Relaxed crystal structures

LiRuO2 (C2/m), relaxed in r2SCAN:
{"group": "C2/m", "cell": {"a": 9.972, "b": 3.102, "c": 4.84, "beta": 98.85}, "sites": [["Li", "2a", 0, 0, 0], ["Li", "2d", 0, 0.5, 0.5], ["Ru", "4i", 0.2487, 0, 0.7635], ["O", "4i", 0.1365, 0, 0.3673], ["O", "4i", 0.3766, 0, 0.1389]]}
